Relaxed structures from a DFT study of the intrinsic stacking fault on (111) in a random zinc-blende GaAs0.25Sb0.75 alloy

They can include metastable forms and reference structures, such as a clean host or a free molecule. Learned potentials proposed many of the starting structures, and made any amorphous part.

The alloy (18 As, 72 Ga and 54 Sb atoms), relaxed in r2SCAN:
144
Lattice="12.7658 -7.3703 0 0 14.7406 0 2.1276 1.2284 20.8817" pbc="T T T"
Ga 12.764 4.941 0.312
Ga 8.525 -2.464 0.439
Ga 1.99 1.181 0.352
Ga 6.34 1.183 0.447
Ga 8.677 4.826 0.377
Ga 4.245 4.909 0.382
Ga 6.41 8.55 0.4
Ga 10.771 8.501 0.38
Ga 4.105 12.224 0.369
Ga 10.673 1.34 0.499
Ga 2.11 8.745 0.502
Ga 12.758 -2.389 0.589
As 10.712 1.201 3.003
Sb 2.081 1.278 2.989
Sb 4.188 4.937 3.003
Sb 8.581 4.872 3.033
Sb 12.747 4.896 2.985
As 2.063 8.597 2.989
Sb 6.333 8.578 3.023
Sb 10.683 8.604 3.028
Sb 4.207 12.261 3.021
Sb 8.562 -2.426 3.078
As 12.756 -2.358 3.08
Sb 6.416 1.215 3.075
Ga 12.768 2.364 3.78
Ga 2.031 6.232 3.82
Ga 4.095 9.751 3.848
Ga 12.763 -4.738 3.893
Ga 10.738 -1.145 3.92
Ga 8.678 2.363 3.866
Ga 4.241 2.474 3.916
Ga 6.375 6.089 3.88
Ga 8.506 9.811 3.896
Ga 2.09 13.549 3.911
Ga 6.373 -1.257 4.003
Ga 10.665 6.157 4.051
Sb 12.738 2.447 6.44
As 6.421 -1.231 6.504
As 10.617 -1.207 6.45
Sb 8.554 2.402 6.515
Sb 6.404 6.111 6.533
Sb 2.103 6.156 6.503
Sb 8.54 9.837 6.546
Sb 4.258 9.854 6.492
Sb 12.735 -4.895 6.553
Sb 4.254 2.434 6.576
As 10.642 6.154 6.556
Sb 2.129 13.55 6.558
Ga 12.627 -2.376 7.342
Ga 8.528 -2.337 7.285
Ga 10.671 1.095 7.347
Ga 12.672 4.947 7.329
Ga 6.393 1.105 7.367
Ga 8.621 4.933 7.364
Ga 2.12 8.637 7.401
Ga 6.379 8.596 7.396
Ga 4.382 12.354 7.356
Ga 4.258 4.899 7.545
Ga 10.643 8.493 7.467
Ga 2.111 1.265 7.551
Sb 12.792 -2.511 9.986
Sb 8.53 -2.447 9.965
Sb 6.32 1.237 10.038
Sb 10.674 1.213 9.998
Sb 8.475 4.967 10.021
Sb 12.75 4.98 9.975
Sb 2.156 8.562 10.035
Sb 6.385 8.562 10.045
As 10.683 8.572 9.981
Sb 4.287 12.344 10.017
As 2.116 1.268 10.053
As 4.238 4.862 10.067
Ga 12.764 -5.04 10.798
Ga 8.514 2.47 10.845
Ga 8.641 9.764 10.793
Ga 2.132 13.643 10.823
Ga 10.677 -1.253 10.898
Ga 4.127 2.507 10.939
Ga 12.802 2.497 10.902
Ga 2.227 6.043 10.872
Ga 10.619 6.262 10.859
Ga 4.258 9.866 10.919
Ga 6.417 -1.214 11.022
Ga 6.235 6.072 10.964
Sb 8.48 9.83 13.439
Sb 12.816 -4.949 13.465
As 6.361 -1.172 13.497
Sb 10.604 -1.246 13.505
As 4.249 2.47 13.463
Sb 8.437 2.467 13.472
Sb 12.8 2.477 13.537
Sb 2.205 6.072 13.522
As 6.301 6.108 13.47
Sb 10.598 6.169 13.487
Sb 2.174 13.533 13.476
Sb 4.27 9.839 13.559
Ga 6.249 3.744 14.249
Ga 8.397 -0.035 14.315
Ga 12.792 -0.033 14.344
Ga 4.34 0.092 14.278
Ga 8.34 7.303 14.275
Ga 6.376 11.222 14.308
Ga 10.656 -3.736 14.351
Ga 2.233 3.581 14.439
Ga 10.61 3.679 14.351
Ga 4.35 7.331 14.434
Ga 12.778 7.346 14.407
Ga 2.156 11.09 14.54
Sb 4.215 0 16.95
Sb 8.498 -0.011 16.948
As 2.167 3.68 16.95
Sb 6.286 3.726 16.903
Sb 8.425 7.346 16.916
As 4.22 7.368 16.929
Sb 10.694 -3.701 16.974
Sb 12.855 -0.009 16.966
Sb 10.691 3.691 16.984
Sb 12.826 7.337 17.039
As 2.161 11.051 17.047
Sb 6.324 11.055 16.954
Ga 8.509 -2.489 17.841
Ga 12.921 -2.514 17.799
Ga 6.352 1.244 17.803
Ga 10.674 1.203 17.825
Ga 8.487 4.881 17.811
Ga 4.117 5.009 17.761
Ga 6.236 8.535 17.774
Ga 10.614 8.545 17.793
Ga 2.249 8.663 17.769
Ga 2.15 1.367 17.895
Ga 4.16 12.25 17.928
Ga 12.896 4.828 17.958
As 2.136 1.189 20.385
Sb 6.311 1.208 20.42
Sb 4.181 4.927 20.414
Sb 8.552 4.893 20.442
Sb 10.698 8.543 20.415
Sb 6.326 8.639 20.417
As 4.179 12.3 20.443
Sb 8.477 -2.464 20.459
Sb 12.833 -2.489 20.459
Sb 10.671 1.26 20.463
As 12.859 4.898 20.457
Sb 2.156 8.663 20.452

The alloy (18 As, 72 Ga and 54 Sb atoms), relaxed in r2SCAN:
144
Lattice="12.7658 -7.3703 0 0 14.7406 0 -2.1276 1.2284 20.88" pbc="T T T"
Ga -0.01 12.307 0.305
Ga 1.978 1.181 0.356
Ga 6.341 1.178 0.44
Ga 8.674 4.829 0.378
Ga 4.242 4.918 0.4
Ga 10.765 8.501 0.383
Ga 6.406 8.558 0.392
Ga 4.106 12.216 0.372
Ga 8.526 -2.463 0.453
Ga 10.673 1.336 0.499
Ga 2.111 8.749 0.51
Ga -0.015 4.98 0.572
Sb 10.682 -6.134 3.034
As 10.721 1.19 3.006
Sb 2.066 1.281 2.993
Sb 8.59 4.879 3.033
Sb 4.189 4.953 3.024
As 2.066 8.601 3
Sb 6.331 8.588 3.014
Sb 4.216 12.246 3.025
Sb -0.023 12.259 2.974
Sb 8.57 -2.43 3.098
Sb 6.428 1.206 3.061
As -0.018 5.012 3.058
Ga 8.69 2.363 3.844
Ga 2.001 6.234 3.818
Ga 0.002 9.735 3.791
Ga 2.089 -1.205 3.877
Ga 10.752 -1.156 3.944
Ga 4.25 2.466 3.876
Ga -0.019 2.655 3.899
Ga 6.392 6.112 3.882
Ga 4.102 9.739 3.882
Ga 8.5 9.802 3.908
Ga 6.375 -1.262 4.01
Ga 10.679 6.161 4.056
Sb 2.12 -1.211 6.513
As 6.426 -1.239 6.511
As 10.651 -1.231 6.492
Sb 4.256 2.425 6.521
Sb 8.574 2.399 6.483
Sb 6.429 6.14 6.533
Sb 2.045 6.166 6.498
Sb -0.033 9.819 6.457
Sb 4.265 9.838 6.538
Sb 8.535 -4.915 6.562
Sb -0.058 2.506 6.565
As 10.664 6.162 6.565
Ga 4.361 -2.381 7.347
Ga 8.549 -2.348 7.278
Ga 6.412 1.118 7.32
Ga 8.646 4.925 7.331
Ga 10.669 1.08 7.353
Ga 2.088 1.255 7.426
Ga 4.231 4.923 7.38
Ga 2.105 8.633 7.429
Ga -0.081 12.316 7.36
Ga -0.128 4.977 7.518
Ga 10.644 8.498 7.497
Ga 6.394 8.605 7.507
Sb 8.572 -2.502 9.945
As 10.635 -6.135 10.021
Sb 4.286 -2.461 10.004
Sb 6.409 1.224 9.979
Sb 10.678 1.156 10.004
Sb 4.184 4.977 10.03
Sb 8.53 4.98 9.975
As 6.424 8.6 10.005
Sb -0.011 12.328 10.021
Sb 2.052 1.267 10.077
As -0.042 4.876 10.053
Sb 2.127 8.57 10.07
Ga 6.364 6.261 10.815
Ga 8.531 9.707 10.773
Ga 4.381 9.762 10.834
Ga 10.737 -1.33 10.905
Ga 6.446 -1.25 10.874
Ga -0.15 2.517 10.934
Ga 4.258 2.483 10.86
Ga 8.561 2.484 10.87
Ga 10.641 6.273 10.874
Ga -0.015 9.855 10.925
Ga 2.141 -1.218 10.99
Ga 1.953 6.078 10.976
Sb 8.571 -4.944 13.448
Sb 10.714 -1.299 13.545
As 2.098 -1.173 13.476
Sb 6.361 -1.243 13.487
As -0.018 2.477 13.463
Sb 4.185 2.47 13.481
Sb 8.55 2.473 13.515
As 2.036 6.108 13.479
Sb 6.344 6.163 13.456
Sb 10.683 6.17 13.51
Sb 4.221 9.826 13.467
Sb 0.008 9.836 13.564
Ga 4.143 -0.042 14.295
Ga 8.538 -0.027 14.348
Ga 0.09 0.099 14.282
Ga 1.989 3.742 14.25
Ga 6.366 3.68 14.344
Ga 4.089 7.291 14.274
Ga 6.411 11.008 14.338
Ga 2.114 11.226 14.307
Ga 0.092 7.332 14.447
Ga 8.511 7.353 14.401
Ga 10.742 -3.79 14.454
Ga 10.663 3.717 14.542
Sb 4.246 -0.012 16.933
Sb 2.035 3.723 16.906
Sb 4.176 7.341 16.916
As -0.031 7.369 16.938
Sb 6.447 -3.7 16.962
As 10.682 -3.69 16.961
Sb 8.607 -0.007 16.968
Sb 6.442 3.691 16.979
As 10.674 3.68 17.048
Sb 8.569 7.339 17.035
Sb 2.072 11.058 16.953
Sb -0.033 14.742 16.953
Ga 8.666 -2.514 17.798
Ga 2.102 1.241 17.809
Ga 6.422 1.2 17.818
Ga 10.763 1.295 17.772
Ga 4.235 4.879 17.816
Ga -0.132 5.009 17.768
Ga 1.986 8.536 17.771
Ga 6.36 8.549 17.791
Ga 4.261 12.254 17.831
Ga 10.66 -6.006 17.894
Ga -0.093 12.25 17.928
Ga 8.641 4.827 17.955
Sb 2.049 1.205 20.428
Sb -0.073 4.928 20.419
Sb 4.29 4.893 20.449
Sb 6.436 8.546 20.413
Sb 2.067 8.642 20.415
As 10.638 8.557 20.383
As -0.081 12.301 20.443
Sb 8.569 -2.492 20.456
Sb 6.416 1.256 20.457
Sb 10.668 1.296 20.452
As 8.597 4.896 20.453
Sb 4.224 12.283 20.451

The alloy (18 As, 72 Ga and 54 Sb atoms), relaxed in r2SCAN:
144
Lattice="12.7658 -7.3703 0 0 14.7406 0 0 -2.4568 20.8799" pbc="T T T"
Ga 1.987 1.165 0.342
Ga -0.001 12.308 0.307
Ga 10.77 -6.253 0.399
Ga 8.52 -2.462 0.432
Ga 8.678 4.826 0.368
Ga 4.246 4.91 0.401
Ga 6.403 8.542 0.396
Ga 4.102 12.226 0.376
Ga 6.345 1.175 0.452
Ga 10.676 1.34 0.511
Ga 2.104 8.748 0.501
Ga 12.753 -2.394 0.575
Sb 4.2 -2.473 3.032
As 10.717 1.209 3.019
Sb 2.075 1.258 2.976
Sb 4.197 4.945 3.024
Sb 8.592 4.874 3.023
Sb 12.75 4.893 2.982
As 2.056 8.609 2.988
Sb 6.328 8.573 3.016
Sb 10.689 -6.154 3.051
Sb 8.558 -2.416 3.069
As 12.754 -2.356 3.06
Sb 6.424 1.207 3.079
Ga 2.019 6.245 3.8
Ga 0.004 9.749 3.811
Ga 4.093 9.753 3.841
Ga 8.5 -4.923 3.862
Ga 2.074 -1.202 3.939
Ga 10.74 -1.145 3.909
Ga 8.677 2.375 3.872
Ga 4.233 2.456 3.883
Ga 0.011 2.64 3.875
Ga 6.404 6.09 3.894
Ga 6.367 -1.263 4.024
Ga 10.676 6.123 4.078
As 10.622 -1.209 6.437
Sb 8.534 -4.896 6.501
Sb 12.751 -4.893 6.53
As 6.41 -1.24 6.529
Sb 4.235 2.409 6.531
Sb 8.554 2.413 6.523
Sb 12.742 2.467 6.489
Sb 6.442 6.114 6.55
Sb 2.074 6.176 6.471
Sb 4.252 9.859 6.482
Sb 2.106 -1.203 6.597
As 10.661 6.105 6.594
Ga 10.643 -6.263 7.339
Ga 12.621 -2.383 7.344
Ga 8.544 -2.34 7.274
Ga 6.386 1.117 7.343
Ga 10.666 1.088 7.334
Ga 4.354 -2.395 7.382
Ga 4.238 4.9 7.388
Ga 2.13 8.641 7.418
Ga 6.379 8.617 7.377
Ga 8.638 4.919 7.478
Ga 12.687 4.943 7.504
Ga 2.106 1.254 7.569
Sb 10.692 -6.235 9.986
Sb 4.211 -2.414 10.049
Sb 8.547 -2.411 9.951
Sb 6.328 1.269 10.003
Sb 10.652 1.267 9.974
Sb 0.003 4.89 9.997
Sb 4.252 4.884 10.043
As 8.579 4.91 9.99
As 12.746 4.946 10.028
Sb 6.393 8.585 10.022
As 2.108 1.186 10.08
Sb 2.133 8.655 10.058
Ga 8.567 -4.912 10.819
Ga 8.497 2.567 10.797
Ga 12.759 2.596 10.845
Ga 10.654 6.003 10.842
Ga 6.516 6.06 10.821
Ga 1.993 -1.176 10.929
Ga 6.397 -1.2 10.884
Ga 10.675 -1.19 10.935
Ga 0.097 2.371 10.861
Ga 2.111 6.169 10.92
Ga 4.106 2.393 10.967
Ga 4.278 9.855 11.012
Sb 8.488 -4.915 13.449
Sb 8.469 2.48 13.445
As 2.117 -1.214 13.458
Sb 6.316 -1.216 13.498
Sb 0.077 2.395 13.515
As 4.174 2.425 13.472
Sb 6.352 6.132 13.458
Sb 10.693 6.102 13.494
Sb 0.04 9.858 13.491
As 4.229 9.892 13.49
Sb 10.671 -1.213 13.56
Sb 2.136 6.147 13.56
Ga 4.118 0.061 14.247
Ga 6.279 -3.728 14.303
Ga 6.221 3.605 14.28
Ga 8.529 7.341 14.33
Ga 4.244 7.54 14.296
Ga 2.212 11.154 14.283
Ga 10.664 -3.724 14.351
Ga 0.11 -0.095 14.442
Ga 8.487 0.007 14.358
Ga 2.222 3.643 14.44
Ga 10.635 3.653 14.414
Ga 0.03 7.409 14.541
Sb 6.379 -3.698 16.938
Sb 4.16 0.046 16.902
As 2.094 3.683 16.933
Sb 6.303 3.659 16.921
Sb 4.197 7.374 16.945
Sb 10.73 -3.696 16.971
As 0.044 0.003 16.954
Sb 8.566 0.017 16.989
Sb 10.693 3.652 17.042
As 0.037 7.371 17.048
Sb 8.565 7.368 16.959
Sb 2.091 11.061 16.952
Ga 10.792 -6.202 17.806
Ga 8.551 -2.476 17.819
Ga 4.234 -2.44 17.796
Ga 6.359 1.196 17.821
Ga 1.994 1.324 17.771
Ga 4.11 4.852 17.768
Ga 8.487 4.872 17.787
Ga 0.122 4.982 17.766
Ga 6.379 8.568 17.841
Ga 2.036 8.568 17.926
Ga 0.02 12.424 17.887
Ga 10.772 1.143 17.963
Sb 4.189 -2.482 20.413
Sb 2.057 1.234 20.424
Sb 4.19 4.949 20.413
Sb 8.568 4.859 20.411
Sb 0.025 4.977 20.448
As 2.051 8.615 20.44
As 0.002 12.238 20.377
Sb 10.698 -6.189 20.465
Sb 8.548 -2.425 20.457
Sb 6.42 1.201 20.452
As 10.732 1.208 20.459
Sb 6.343 8.586 20.46

The alloy (18 As, 72 Ga and 54 Sb atoms), relaxed in r2SCAN:
144
Lattice="12.7658 -7.3703 0 0 14.7406 0 -2.1276 1.2284 20.8798" pbc="T T T"
Ga -0.011 12.307 0.313
Ga 8.524 -2.464 0.438
Ga 1.991 1.174 0.357
Ga 8.688 4.834 0.385
Ga 4.254 4.917 0.399
Ga 10.777 8.499 0.399
Ga 6.409 8.557 0.395
Ga 4.103 12.22 0.383
Ga 6.338 1.179 0.464
Ga 10.674 1.334 0.491
Ga 2.109 8.737 0.509
Ga -0.009 4.976 0.58
Sb 10.694 -6.128 3.049
As 10.709 1.196 2.996
Sb 2.082 1.269 2.992
Sb 8.604 4.891 3.041
Sb 4.206 4.956 3.025
As 2.053 8.588 2.997
Sb 6.326 8.597 3.017
Sb -0.039 12.261 2.985
Sb 4.198 12.257 3.037
Sb 8.557 -2.42 3.079
Sb 6.413 1.212 3.089
As -0.017 5.01 3.068
Ga 8.68 2.373 3.838
Ga 2.018 6.216 3.819
Ga -0.008 9.731 3.783
Ga 10.736 -1.149 3.915
Ga 4.238 2.481 3.904
Ga 0.018 2.645 3.895
Ga 6.411 6.119 3.883
Ga 4.078 9.745 3.857
Ga 8.505 9.818 3.881
Ga 2.064 13.53 3.904
Ga 6.366 -1.265 4.014
Ga 10.682 6.175 4.087
As 10.628 -1.2 6.433
Sb -0.041 9.808 6.433
Sb 8.548 -4.897 6.511
As 6.418 -1.242 6.5
Sb 4.234 2.435 6.542
Sb 8.567 2.411 6.46
Sb -0.007 2.487 6.545
Sb 2.065 6.139 6.49
Sb 6.444 6.152 6.52
Sb 4.237 9.837 6.485
Sb 2.094 13.524 6.535
As 10.669 6.177 6.592
Ga 6.388 -3.593 7.298
Ga 10.652 -3.524 7.305
Ga 4.358 -0.083 7.341
Ga 8.538 -0.118 7.274
Ga 6.416 3.653 7.326
Ga 10.648 3.799 7.315
Ga -0.143 7.33 7.357
Ga 4.24 7.361 7.385
Ga 2.083 11.037 7.376
Ga 8.634 7.348 7.465
Ga -0.079 14.734 7.514
Ga 2.112 3.687 7.555
Sb 10.687 -3.719 9.966
Sb 4.198 0.016 9.992
Sb 8.527 -0.033 9.951
Sb 6.391 3.714 9.967
Sb 10.648 3.766 9.96
Sb -0.008 7.319 10.015
Sb 4.261 7.318 10.033
As 8.597 7.371 9.974
Sb 6.392 11.023 9.953
Sb 2.067 11.092 10.023
As -0.025 0.059 10.05
As 2.092 3.669 10.073
Ga 4.17 2.542 10.809
Ga 8.533 2.464 10.847
Ga 6.551 6.215 10.804
Ga 10.665 6.272 10.832
Ga 8.55 9.709 10.797
Ga 10.632 -1.283 10.937
Ga 6.365 -1.235 10.861
Ga 0.079 2.417 10.92
Ga -0.045 9.808 10.905
Ga 4.221 9.831 10.858
Ga 1.987 13.59 10.927
Ga 2.113 6.012 10.969
As 2.068 -1.154 13.447
Sb 6.345 -1.241 13.489
As 0.038 2.456 13.47
Sb 4.178 2.479 13.456
Sb 8.554 2.456 13.509
As 2.07 6.098 13.487
Sb 6.377 6.156 13.456
Sb 10.694 6.167 13.493
Sb 4.193 9.839 13.498
Sb 8.572 9.788 13.472
Sb 10.699 -1.291 13.575
Sb 0.005 9.827 13.558
Ga 4.121 -0.035 14.275
Ga 0.091 0.097 14.31
Ga 2.012 3.742 14.288
Ga 6.371 3.67 14.335
Ga 4.111 7.29 14.281
Ga 6.403 11.01 14.343
Ga 2.09 11.248 14.313
Ga 10.764 -3.802 14.431
Ga 8.519 -0.03 14.378
Ga 0.107 7.325 14.44
Ga 8.529 7.343 14.418
Ga 10.661 3.712 14.536
As 10.693 -3.693 16.95
Sb 4.235 -0.01 16.919
Sb 2.042 3.728 16.933
Sb 4.189 7.341 16.923
As -0.025 7.365 16.933
Sb 6.441 -3.696 16.968
Sb 8.593 -0.006 16.99
Sb 6.439 3.686 16.972
As 10.672 3.679 17.045
Sb 8.576 7.339 17.046
Sb 2.057 11.067 16.957
Sb -0.039 14.738 16.973
Ga 8.673 -2.521 17.796
Ga 2.103 1.239 17.813
Ga 6.405 1.202 17.825
Ga 10.765 1.291 17.766
Ga 4.247 4.88 17.83
Ga -0.13 5.009 17.776
Ga 1.991 8.537 17.764
Ga 6.368 8.553 17.799
Ga 4.251 12.259 17.829
Ga 10.663 -6.001 17.904
Ga -0.102 12.248 17.945
Ga 8.64 4.823 17.952
Sb 2.059 1.202 20.428
Sb 10.669 1.288 20.447
Sb -0.065 4.924 20.429
Sb 6.448 8.549 20.422
Sb 2.073 8.64 20.41
As 10.646 8.556 20.391
Sb 8.577 -2.497 20.458
Sb 6.408 1.259 20.462
Sb 4.306 4.891 20.462
As 8.602 4.893 20.45
As -0.082 12.295 20.458
Sb 4.219 12.282 20.45

The alloy (18 As, 72 Ga and 54 Sb atoms), relaxed in r2SCAN:
144
Lattice="12.7658 -7.3703 0 0 14.7406 0 0 -2.4568 20.8797" pbc="T T T"
Ga 12.757 4.942 0.31
Ga 10.774 -6.239 0.401
Ga 8.515 -2.464 0.449
Ga 1.989 1.172 0.351
Ga 6.342 1.178 0.448
Ga 8.684 4.836 0.381
Ga 4.252 4.919 0.407
Ga 6.406 8.554 0.4
Ga 4.1 12.228 0.374
Ga 10.672 1.342 0.497
Ga 2.104 8.74 0.504
Ga 12.758 -2.392 0.59
Sb 4.202 -2.485 3.027
As 10.711 1.199 3.003
Sb 2.083 1.258 2.989
Sb 4.211 4.949 3.029
Sb 8.603 4.885 3.038
Sb 12.735 4.89 2.983
As 2.053 8.584 2.993
Sb 6.329 8.586 3.023
Sb 10.695 -6.132 3.052
Sb 8.552 -2.426 3.088
As 12.755 -2.364 3.074
Sb 6.423 1.2 3.076
Ga 8.677 2.373 3.847
Ga 12.764 2.365 3.785
Ga 2.025 6.214 3.824
Ga 4.078 9.744 3.842
Ga 8.504 -4.927 3.891
Ga 2.075 -1.218 3.91
Ga 10.735 -1.152 3.905
Ga 4.248 2.467 3.883
Ga 0.02 2.64 3.897
Ga 6.413 6.109 3.895
Ga 6.36 -1.268 4.024
Ga 10.682 6.167 4.08
As 10.62 -1.2 6.415
Sb 12.731 2.449 6.437
Sb 8.539 -4.894 6.523
Sb 12.76 -4.885 6.546
Sb 2.108 -1.225 6.543
As 6.405 -1.239 6.514
Sb 4.246 2.424 6.518
Sb 8.558 2.418 6.475
Sb 2.077 6.144 6.492
Sb 6.442 6.148 6.535
Sb 4.238 9.845 6.469
As 10.666 6.168 6.582
Ga 6.373 -3.591 7.314
Ga 10.648 -3.518 7.301
Ga 8.532 -0.119 7.261
Ga 12.617 -0.041 7.319
Ga 10.647 3.796 7.327
Ga 4.352 -0.069 7.377
Ga 6.397 3.651 7.357
Ga 4.25 7.386 7.39
Ga 2.099 11.032 7.4
Ga 12.69 -7.396 7.483
Ga 2.14 3.675 7.522
Ga 8.638 7.344 7.465
Sb 8.522 -0.039 9.932
As 12.754 -7.336 10.005
Sb 6.368 -3.721 9.975
Sb 10.691 -3.71 9.959
Sb 12.764 -0.059 9.962
Sb 4.193 0.029 10.043
As 2.13 3.645 10.032
Sb 6.358 3.71 10.007
Sb 10.652 3.763 9.977
Sb 4.269 7.346 10.039
As 8.602 7.364 9.971
Sb 2.093 11.087 10.057
Ga 8.542 -5.03 10.762
Ga 0.112 2.395 10.798
Ga 8.517 2.454 10.823
Ga 6.548 6.222 10.81
Ga 10.685 6.285 10.833
Ga 10.643 -1.258 10.92
Ga 6.368 -1.233 10.874
Ga 12.741 2.412 10.876
Ga 2.12 5.99 10.862
Ga 1.98 -1.157 10.96
Ga 4.156 2.538 10.957
Ga 4.225 9.831 10.991
Sb 8.478 -4.942 13.419
As 2.114 -1.201 13.492
Sb 6.307 -1.217 13.503
Sb 0.091 2.395 13.484
Sb 8.471 2.447 13.471
As 4.18 2.459 13.477
Sb 2.134 6.132 13.531
Sb 6.361 6.168 13.462
Sb 10.699 6.154 13.499
Sb 0.044 9.82 13.52
As 4.218 9.89 13.487
Sb 10.664 -1.226 13.558
Ga 6.277 -3.737 14.29
Ga 10.66 -3.745 14.323
Ga 4.121 0.082 14.253
Ga 6.231 3.626 14.274
Ga 4.232 7.539 14.298
Ga 2.21 11.153 14.292
Ga 8.485 -0.019 14.388
Ga 2.221 3.65 14.45
Ga 10.639 3.668 14.376
Ga 8.53 7.349 14.376
Ga 0.114 -0.076 14.469
Ga 0.028 7.378 14.556
Sb 6.377 -3.704 16.928
Sb 4.165 0.054 16.909
As 2.093 3.68 16.94
Sb 6.311 3.668 16.918
Sb 4.185 7.37 16.947
Sb 10.727 -3.706 16.951
As 0.048 0.011 16.974
Sb 8.563 0.002 17.01
Sb 10.696 3.662 17.018
Sb 8.565 7.37 16.992
Sb 2.088 11.056 16.96
As 0.037 7.354 17.057
Ga 10.794 -6.195 17.819
Ga 8.55 -2.494 17.823
Ga 4.234 -2.439 17.789
Ga 6.363 1.206 17.827
Ga 2 1.328 17.786
Ga 4.111 4.851 17.77
Ga 8.494 4.871 17.798
Ga 0.116 4.968 17.771
Ga 6.369 8.569 17.841
Ga 2.03 8.563 17.937
Ga 0.02 12.427 17.891
Ga 10.772 1.149 17.95
Sb 4.186 -2.476 20.409
Sb 2.063 1.243 20.436
As 10.73 1.217 20.449
Sb 8.573 4.868 20.421
Sb 4.196 4.956 20.414
As 0.003 12.246 20.382
Sb 10.699 -6.174 20.475
Sb 8.544 -2.43 20.46
Sb 6.426 1.213 20.46
Sb 0.023 4.973 20.45
As 2.045 8.615 20.451
Sb 6.34 8.595 20.459

The alloy (18 As, 72 Ga and 54 Sb atoms), relaxed in r2SCAN:
144
Lattice="12.7658 -7.3703 0 0 14.7406 0 2.1276 1.2284 20.8804" pbc="T T T"
Ga 12.756 4.94 0.318
Ga 8.52 -2.466 0.447
Ga 1.989 1.176 0.354
Ga 8.684 4.829 0.381
Ga 4.25 4.914 0.404
Ga 10.775 8.502 0.409
Ga 6.405 8.55 0.394
Ga 4.102 12.222 0.367
Ga 6.339 1.174 0.451
Ga 10.668 1.337 0.495
Ga 2.105 8.739 0.509
Ga 12.755 -2.39 0.578
As 10.706 1.201 3.001
Sb 2.09 1.271 2.988
Sb 8.607 4.884 3.037
Sb 12.736 4.897 2.992
Sb 4.211 4.953 3.028
As 2.058 8.591 2.998
Sb 6.334 8.587 3.014
Sb 4.205 12.256 3.022
Sb 8.559 -2.425 3.089
As 12.755 -2.354 3.068
Sb 6.425 1.204 3.077
Sb 10.697 8.616 3.059
Ga 12.758 2.363 3.776
Ga 2.025 6.219 3.825
Ga 4.091 9.744 3.843
Ga 12.79 -4.719 3.891
Ga 10.736 -1.146 3.916
Ga 8.675 2.374 3.859
Ga 4.255 2.473 3.89
Ga 6.417 6.109 3.883
Ga 8.501 9.813 3.898
Ga 2.082 13.534 3.907
Ga 6.363 -1.268 4.01
Ga 10.676 6.172 4.085
As 10.618 -1.195 6.433
Sb 12.716 2.436 6.419
Sb 12.761 -4.878 6.534
As 6.409 -1.238 6.497
Sb 4.257 2.425 6.526
Sb 8.551 2.419 6.492
Sb 2.077 6.142 6.496
Sb 6.446 6.144 6.522
Sb 4.256 9.838 6.469
Sb 8.53 9.843 6.532
Sb 2.115 13.527 6.539
As 10.647 6.172 6.588
Ga 10.644 -3.523 7.29
Ga 8.518 -0.121 7.277
Ga 12.624 -0.041 7.346
Ga 10.648 3.797 7.326
Ga 2.092 11.021 7.328
Ga 6.378 11.169 7.331
Ga 4.377 -0.069 7.378
Ga 6.396 3.666 7.383
Ga 4.263 7.371 7.381
Ga 2.145 3.669 7.518
Ga 8.613 7.344 7.495
Ga 12.676 7.352 7.459
Sb 10.681 -3.723 9.941
Sb 12.769 -0.053 9.996
Sb 4.218 0.025 10.046
Sb 8.484 -0.045 9.955
As 2.142 3.636 10.025
Sb 6.356 3.728 10.043
Sb 10.654 3.766 9.973
Sb 4.28 7.331 10.031
As 8.557 7.362 10.015
As 12.732 7.415 9.97
Sb 6.37 11.05 9.999
Sb 2.088 11.074 9.963
Ga 12.879 -4.967 10.779
Ga 8.519 2.457 10.82
Ga 10.662 6.293 10.814
Ga 8.53 9.719 10.786
Ga 1.974 13.566 10.808
Ga 10.621 -1.271 10.88
Ga 12.761 2.445 10.881
Ga 2.144 5.974 10.86
Ga 4.205 9.827 10.897
Ga 6.354 -1.231 11.014
Ga 4.163 2.527 10.974
Ga 6.512 6.219 10.952
Sb 8.457 9.82 13.448
Sb 12.844 -4.94 13.462
As 6.349 -1.168 13.504
Sb 10.597 -1.245 13.502
As 4.26 2.483 13.5
Sb 8.448 2.458 13.464
Sb 12.797 2.458 13.532
Sb 2.202 6.063 13.525
As 6.364 6.142 13.473
Sb 10.607 6.171 13.468
Sb 2.153 13.526 13.473
Sb 4.261 9.843 13.552
Ga 6.276 3.763 14.245
Ga 10.656 -3.743 14.324
Ga 8.392 -0.039 14.321
Ga 4.329 0.093 14.282
Ga 10.618 3.679 14.348
Ga 8.374 7.312 14.326
Ga 6.365 11.225 14.319
Ga 12.79 -0.044 14.358
Ga 4.367 7.333 14.41
Ga 12.775 7.352 14.408
Ga 2.241 3.586 14.472
Ga 2.145 11.085 14.54
Sb 8.497 -0.01 16.949
Sb 6.299 3.738 16.903
As 4.227 7.365 16.914
Sb 10.696 -3.702 16.955
Sb 4.209 -0.003 16.954
Sb 12.856 -0.012 16.976
As 2.175 3.685 16.975
Sb 10.694 3.693 16.983
Sb 12.827 7.343 17.04
Sb 8.446 7.351 16.955
As 2.161 11.048 17.046
Sb 6.319 11.056 16.961
Ga 8.511 -2.491 17.834
Ga 12.916 -2.518 17.805
Ga 6.349 1.248 17.795
Ga 10.674 1.203 17.823
Ga 8.496 4.88 17.832
Ga 4.13 5.014 17.771
Ga 6.235 8.533 17.773
Ga 10.628 8.558 17.813
Ga 2.254 8.66 17.763
Ga 2.149 1.367 17.905
Ga 4.155 12.248 17.937
Ga 12.897 4.829 17.954
As 2.13 1.187 20.394
Sb 6.307 1.206 20.413
Sb 4.189 4.927 20.425
Sb 10.703 8.549 20.431
Sb 6.319 8.636 20.416
Sb 2.153 8.661 20.446
Sb 8.474 -2.465 20.453
Sb 12.824 -2.496 20.465
Sb 10.667 1.254 20.46
Sb 8.553 4.889 20.462
As 12.856 4.895 20.452
As 4.17 12.296 20.452
